Relaxed surfaces of NbVMn6 (P4/mmm)

Miller indices refer to the conventional cell with roughly a = 4.2 Å, c = 6.0 Å. A slab's termination, or an adsorbate's site, needn't be the most stable one. Unless it was free, the lattice is the bulk crystal's, which may come from another functional.

A (001) slab (12 Mn, 2 Nb and 2 V atoms, net moment 4.1 μB), relaxed in r2SCAN with the first 8 atoms held:
16
Lattice="4.3714 0 0 0 4.3714 0 0 0 25.5477" pbc="T T F"
Mn 0 0 10.478
V 2.186 2.186 10.478
Mn 2.186 0 11.982
Mn 0 2.186 11.982
Nb 0 0 13.565
Mn 2.186 2.186 13.565
Mn 2.186 0 15.148
Mn 0 2.186 15.148
Nb 0 0 7.464
Mn 2.186 2.186 7.476
Mn 2.186 0 8.925
Mn 0 2.186 8.925
Mn 0 0 16.666
V 2.186 2.186 16.678
Mn 2.186 0 18.153
Mn 0 2.186 18.153

A (100) slab (18 Mn, 3 Nb and 3 V atoms, net moment 5.3 μB), relaxed in r2SCAN with the first 8 atoms held:
24
Lattice="4.3714 0 0 0 6.1752 0 0 0 25.7084" pbc="T T F"
Mn 2.186 0 11.761
Mn 0 1.583 11.761
V 2.186 3.088 11.761
Mn 0 4.592 11.761
Nb 0 0 13.947
Mn 2.186 1.583 13.947
Mn 0 3.088 13.947
Mn 2.186 4.592 13.947
Mn 2.186 0 7.417
Mn 0 1.575 7.45
Mn 0 4.601 7.45
V 2.186 3.088 7.451
Mn 2.186 1.604 9.542
Mn 2.186 4.571 9.542
Nb 0 0 9.585
Mn 0 3.088 9.596
Mn 2.186 0 16.105
V 2.186 3.088 16.092
Mn 0 1.537 16.185
Mn 0 4.638 16.185
Mn 2.186 1.587 18.153
Mn 2.186 4.589 18.153
Mn 0 3.088 18.306
Nb 0 0 18.36

A (101) slab (18 Mn, 3 Nb and 3 V atoms, net moment 5.8 μB), relaxed in r2SCAN with the first 8 atoms held:
24
Lattice="4.3714 0 0 0 7.5659 0 0 0 24.6142" pbc="T T F"
Mn 2.186 3.806 11.003
Mn 0 7.526 10.958
Mn 2.186 1.252 11.872
Mn 0 5.035 11.872
Mn 2.186 6.263 12.742
Mn 0 2.544 12.787
V 2.186 3.772 13.656
Nb 0 7.555 13.656
Mn 0 2.534 7.498
Mn 2.186 6.282 7.56
Mn 2.186 3.791 8.404
Mn 0 7.544 8.391
Mn 2.186 1.234 9.063
Mn 0 5.053 9.111
Nb 0 2.51 10.093
V 2.186 6.299 10.106
Mn 2.186 1.276 14.613
Mn 0 5.009 14.616
Mn 0 2.502 15.467
Mn 2.186 6.297 15.462
Mn 2.186 3.781 16.095
Mn 0 7.541 16.176
V 2.186 1.289 17.038
Nb 0 4.99 17.092

A (112) slab (30 Mn, 5 Nb and 5 V atoms, net moment 8.3 μB), relaxed in r2SCAN:
40
Lattice="6.182 0 0 0 8.7379 0 0 0 23.5731" pbc="T T F"
Nb 0 4.392 7.356
Mn 3.091 4.366 7.429
Mn 3.091 8.726 7.433
Mn 1.527 2.165 7.494
Mn 4.655 2.165 7.494
V 0 8.704 7.475
Mn 1.589 6.557 7.567
Mn 4.593 6.557 7.567
Mn 1.524 8.71 9.545
Mn 4.658 8.71 9.545
Mn 0 2.193 9.616
Nb 3.091 2.178 9.613
Mn 1.503 4.381 9.555
Mn 4.679 4.381 9.555
Mn 0 6.533 9.617
V 3.091 6.542 9.639
Mn 1.534 2.208 11.811
Mn 4.648 2.208 11.811
V 0 4.359 11.787
Mn 3.091 4.359 11.787
Mn 1.534 6.51 11.762
Mn 4.648 6.51 11.762
Nb 0 8.728 11.787
Mn 3.091 8.728 11.787
V 3.091 2.177 13.934
Mn 1.524 0.008 14.028
Mn 4.658 0.008 14.028
Mn 0 2.186 13.956
Mn 1.503 4.338 14.018
Mn 4.679 4.338 14.018
Mn 0 6.525 13.957
Nb 3.091 6.541 13.96
Mn 1.589 2.162 16.006
Mn 4.593 2.162 16.006
V 0 0.014 16.098
Mn 3.091 4.352 16.144
Mn 1.527 6.553 16.079
Mn 4.655 6.553 16.079
Mn 3.091 8.73 16.14
Nb 0 4.327 16.217

A (110) slab (24 Mn, 4 Nb and 4 V atoms, net moment 8 μB), relaxed in r2SCAN with the first 16 atoms held:
32
Lattice="6.182 0 0 0 6.1752 0 0 0 25.5986" pbc="T T F"
Mn 0 0 10.481
Nb 3.091 0 10.481
V 0 3.088 10.481
Mn 3.091 3.088 10.481
Mn 1.546 1.583 12.027
Mn 4.637 1.583 12.027
Mn 1.546 4.592 12.027
Mn 4.637 4.592 12.027
Nb 0 0 13.572
Mn 3.091 0 13.572
Mn 0 3.088 13.572
V 3.091 3.088 13.572
Mn 1.546 1.583 15.118
Mn 4.637 1.583 15.118
Mn 1.546 4.592 15.118
Mn 4.637 4.592 15.118
Nb 0 0 7.446
Mn 3.091 0 7.443
Mn 0 3.088 7.427
V 3.091 3.088 7.508
Mn 1.528 1.559 8.903
Mn 4.654 1.559 8.903
Mn 1.528 4.616 8.903
Mn 4.654 4.616 8.903
Mn 0 0 16.67
Nb 3.091 0 16.727
V 0 3.088 16.676
Mn 3.091 3.088 16.681
Mn 1.511 1.573 18.204
Mn 4.671 1.573 18.204
Mn 1.511 4.602 18.204
Mn 4.671 4.602 18.204

A (113) slab (72 Mn, 12 Nb and 12 V atoms, net moment 21.3 μB), relaxed in r2SCAN:
96
Lattice="6.182 0 0 0 22.2821 0 0 0 25.0597" pbc="T T F"
Mn 3.091 0.045 7.5
Nb 0 22.259 7.527
Mn 1.538 2.097 8.005
Mn 4.644 2.097 8.005
Mn 1.544 13.19 7.962
Mn 4.638 13.19 7.962
V 0 4.279 8.306
Mn 3.091 4.258 8.257
Mn 0 15.364 8.277
V 3.091 15.35 8.338
Mn 1.527 6.428 8.728
Mn 4.655 6.428 8.728
Mn 1.562 17.524 8.729
Mn 4.62 17.524 8.729
Nb 0 8.661 9.017
Nb 3.091 19.761 9.033
Mn 3.091 8.632 9.078
Mn 0 19.71 9.127
Mn 1.505 21.86 9.559
Mn 4.678 21.86 9.559
Mn 1.57 10.753 9.681
Mn 4.613 10.753 9.681
Mn 0 1.693 10.018
V 3.091 1.713 10.026
V 0 12.848 10.016
Mn 3.091 12.849 10.032
Mn 1.524 3.889 10.332
Mn 4.658 3.889 10.332
Mn 1.572 14.997 10.359
Mn 4.61 14.997 10.359
Nb 3.091 6.03 10.808
Mn 0 6.051 10.814
Nb 0 17.156 10.817
Mn 3.091 17.188 10.83
Mn 1.509 8.241 11.159
Mn 4.673 8.241 11.159
Mn 1.583 19.362 11.197
Mn 4.599 19.362 11.197
Mn 0 10.297 11.718
V 3.091 10.291 11.732
V 0 21.42 11.709
Mn 3.091 21.425 11.705
Mn 1.546 1.249 12.08
Mn 4.636 1.249 12.08
Mn 1.556 12.445 12.112
Mn 4.626 12.445 12.112
Nb 0 3.407 12.512
Mn 3.091 3.413 12.522
Mn 0 14.574 12.538
Nb 3.091 14.58 12.548
Mn 1.535 5.541 12.948
Mn 4.647 5.541 12.948
Mn 1.545 16.738 12.98
Mn 4.637 16.738 12.98
V 0 7.695 13.328
Mn 3.091 7.69 13.342
Mn 0 18.844 13.355
V 3.091 18.848 13.35
Mn 1.582 9.746 13.901
Mn 4.6 9.746 13.901
Mn 1.508 20.907 13.863
Mn 4.674 20.907 13.863
Mn 0 0.799 14.229
Nb 3.091 0.831 14.243
Mn 3.091 11.936 14.246
Nb 0 11.956 14.252
Mn 1.519 2.989 14.701
Mn 4.664 2.989 14.701
Mn 1.567 14.098 14.728
Mn 4.615 14.098 14.728
Mn 0 5.138 15.027
V 3.091 5.139 15.043
V 0 16.273 15.033
Mn 3.091 16.294 15.042
Mn 1.522 7.233 15.379
Mn 4.661 7.233 15.379
Mn 1.587 18.409 15.501
Mn 4.596 18.409 15.501
Mn 3.091 20.559 15.933
Nb 3.091 9.325 16.042
Mn 0 9.355 15.981
Nb 0 20.508 16.027
Mn 1.529 0.463 16.331
Mn 4.653 0.463 16.331
Mn 1.564 11.559 16.331
Mn 4.618 11.559 16.331
V 0 2.636 16.722
Mn 3.091 2.623 16.783
Mn 0 13.729 16.803
V 3.091 13.707 16.754
Mn 1.547 4.797 17.098
Mn 4.635 4.797 17.098
Mn 1.553 15.89 17.055
Mn 4.629 15.89 17.055
Nb 3.091 18.01 17.533
Mn 0 17.941 17.56

A (111) slab (48 Mn, 8 Nb and 8 V atoms, net moment 14.9 μB), relaxed in r2SCAN:
64
Lattice="6.182 0 0 0 13.8113 0 0 0 25.8363" pbc="T T F"
Mn 0 2.822 7.462
V 3.091 2.77 7.557
Mn 1.523 0.809 8.242
Mn 4.659 0.809 8.242
Mn 1.58 7.729 8.176
Mn 4.603 7.729 8.176
Nb 0 5.571 8.702
Nb 3.091 12.454 8.706
Mn 3.091 5.571 8.754
Mn 0 12.473 8.78
Mn 1.563 3.48 9.442
Mn 4.619 3.48 9.442
Mn 1.572 10.371 9.515
Mn 4.61 10.371 9.515
V 0 1.401 10.214
Mn 3.091 1.4 10.204
Mn 0 8.296 10.172
V 3.091 8.286 10.185
Mn 1.502 6.212 10.804
Mn 4.68 6.212 10.804
Mn 1.588 13.109 10.802
Mn 4.594 13.109 10.802
Mn 0 4.125 11.532
Nb 3.091 4.143 11.535
Mn 3.091 11.041 11.541
Nb 0 11.042 11.551
Mn 1.551 2.026 12.233
Mn 4.631 2.026 12.233
Mn 1.53 8.895 12.214
Mn 4.652 8.895 12.214
V 3.091 0 12.924
V 0 6.894 12.913
Mn 3.091 6.896 12.91
Mn 0 13.809 12.926
Mn 1.54 4.868 13.604
Mn 4.642 4.868 13.604
Mn 1.561 11.81 13.622
Mn 4.621 11.81 13.622
Nb 0 2.751 14.301
Mn 3.091 2.768 14.304
Mn 0 9.664 14.295
Nb 3.091 9.663 14.285
Mn 1.589 0.682 15.032
Mn 4.593 0.682 15.032
Mn 1.503 7.595 15.035
Mn 4.679 7.595 15.035
Mn 0 5.493 15.632
V 3.091 5.492 15.622
V 0 12.418 15.652
Mn 3.091 12.409 15.664
Mn 1.519 10.334 16.321
Mn 4.663 10.334 16.321
Mn 1.528 3.414 16.394
Mn 4.654 3.414 16.394
Mn 0 1.323 17.082
Nb 3.091 1.322 17.134
Mn 3.091 8.232 17.057
Nb 0 8.251 17.13
Mn 1.568 6.085 17.594
Mn 4.614 6.085 17.594
Mn 1.511 12.976 17.661
Mn 4.671 12.976 17.661
V 0 4.123 18.279
Mn 3.091 4.071 18.374

A (201) slab (36 Mn, 6 Nb and 6 V atoms, net moment 11.8 μB), relaxed in r2SCAN with the first 18 atoms held:
48
Lattice="4.3714 0 0 0 13.1013 0 0 0 27.1426" pbc="T T F"
Mn 2.186 0.034 11.511
Mn 0 6.584 11.511
Mn 0 1.452 12.013
V 2.186 8.003 12.013
Mn 2.186 2.871 12.515
Mn 0 9.421 12.515
Nb 0 4.363 13.043
Mn 2.186 10.913 13.043
Mn 2.186 5.855 13.571
Mn 0 12.406 13.571
V 2.186 0.723 14.073
Mn 0 7.273 14.073
Mn 0 2.141 14.575
Mn 2.186 8.692 14.575
Mn 2.186 3.634 15.104
Nb 0 10.184 15.104
Mn 0 5.126 15.632
Mn 2.186 11.676 15.632
Mn 2.186 1.526 7.545
Mn 0 3.007 7.958
V 2.186 9.22 8.106
Mn 2.186 4.363 8.543
Mn 0 10.88 8.504
Nb 0 5.985 8.891
Mn 2.186 12.339 8.969
Mn 0 0.731 9.329
Mn 2.186 7.288 9.677
V 2.186 2.196 9.973
Mn 0 8.731 9.976
Mn 0 3.699 10.43
Mn 2.186 10.117 10.397
Mn 2.186 5.103 11.007
Nb 0 11.636 10.987
V 2.186 6.558 16.122
Mn 0 13.093 16.111
Mn 2.186 1.327 16.679
Mn 0 8.03 16.732
Mn 2.186 9.471 17.138
Nb 0 2.89 17.188
Mn 0 10.898 17.521
Mn 2.186 4.407 17.831
V 2.186 12.226 18.141
Mn 0 5.868 18.151
Mn 2.186 7.309 18.529
Mn 0 0.621 18.628
Nb 0 8.898 19.088
Mn 2.186 2.051 19.186
Mn 0 3.556 19.669

A (001) slab (48 Mn, 8 Nb and 8 V atoms, net moment 15.6 μB), relaxed in r2SCAN:
64
Lattice="4.3714 0 0 0 17.4854 0 0 0 27.1305" pbc="T T F"
Mn 2.186 11.008 7.46
Nb 0 13.199 7.461
Mn 2.186 15.329 7.511
Nb 0 17.422 7.505
Mn 0 10.981 8.93
Mn 2.186 13.116 8.914
Mn 0 15.35 8.94
Mn 2.186 0.03 8.977
Mn 0 2.134 9.002
Mn 2.186 4.322 8.979
Mn 0 6.532 8.965
Mn 2.186 8.739 8.967
Mn 0 0.005 10.496
V 2.186 2.184 10.504
Mn 0 4.364 10.473
V 2.186 6.533 10.452
Mn 0 8.732 10.455
V 2.186 10.911 10.46
Mn 0 13.121 10.467
V 2.186 15.309 10.517
Mn 0 2.199 12.017
Mn 2.186 4.36 11.988
Mn 0 6.546 11.981
Mn 2.186 8.733 11.973
Mn 0 10.907 11.955
Mn 2.186 13.112 11.958
Mn 0 15.298 11.98
Mn 2.186 17.474 12
Mn 2.186 6.548 13.548
Mn 2.186 10.924 13.541
Mn 2.186 2.181 13.59
Nb 0 4.368 13.573
Nb 0 8.736 13.556
Nb 0 13.11 13.557
Mn 2.186 15.29 13.582
Nb 0 17.479 13.574
Mn 2.186 8.732 15.131
Mn 0 10.942 15.113
Mn 2.186 13.103 15.142
Mn 0 15.289 15.149
Mn 0 2.164 15.176
Mn 2.186 4.369 15.172
Mn 0 6.555 15.151
Mn 2.186 17.476 15.157
V 2.186 6.566 16.613
Mn 0 8.748 16.634
V 2.186 10.927 16.626
V 2.186 2.168 16.67
Mn 0 4.379 16.664
Mn 0 13.107 16.658
V 2.186 15.276 16.679
Mn 0 17.475 16.675
Mn 0 10.877 18.128
Mn 0 2.239 18.201
Mn 2.186 4.373 18.217
Mn 0 6.607 18.19
Mn 2.186 8.773 18.154
Mn 2.186 13.065 18.151
Mn 0 15.275 18.166
Mn 2.186 17.482 18.163
Mn 2.186 6.586 19.62
Nb 0 8.68 19.626
Mn 2.186 2.265 19.67
Nb 0 4.456 19.669
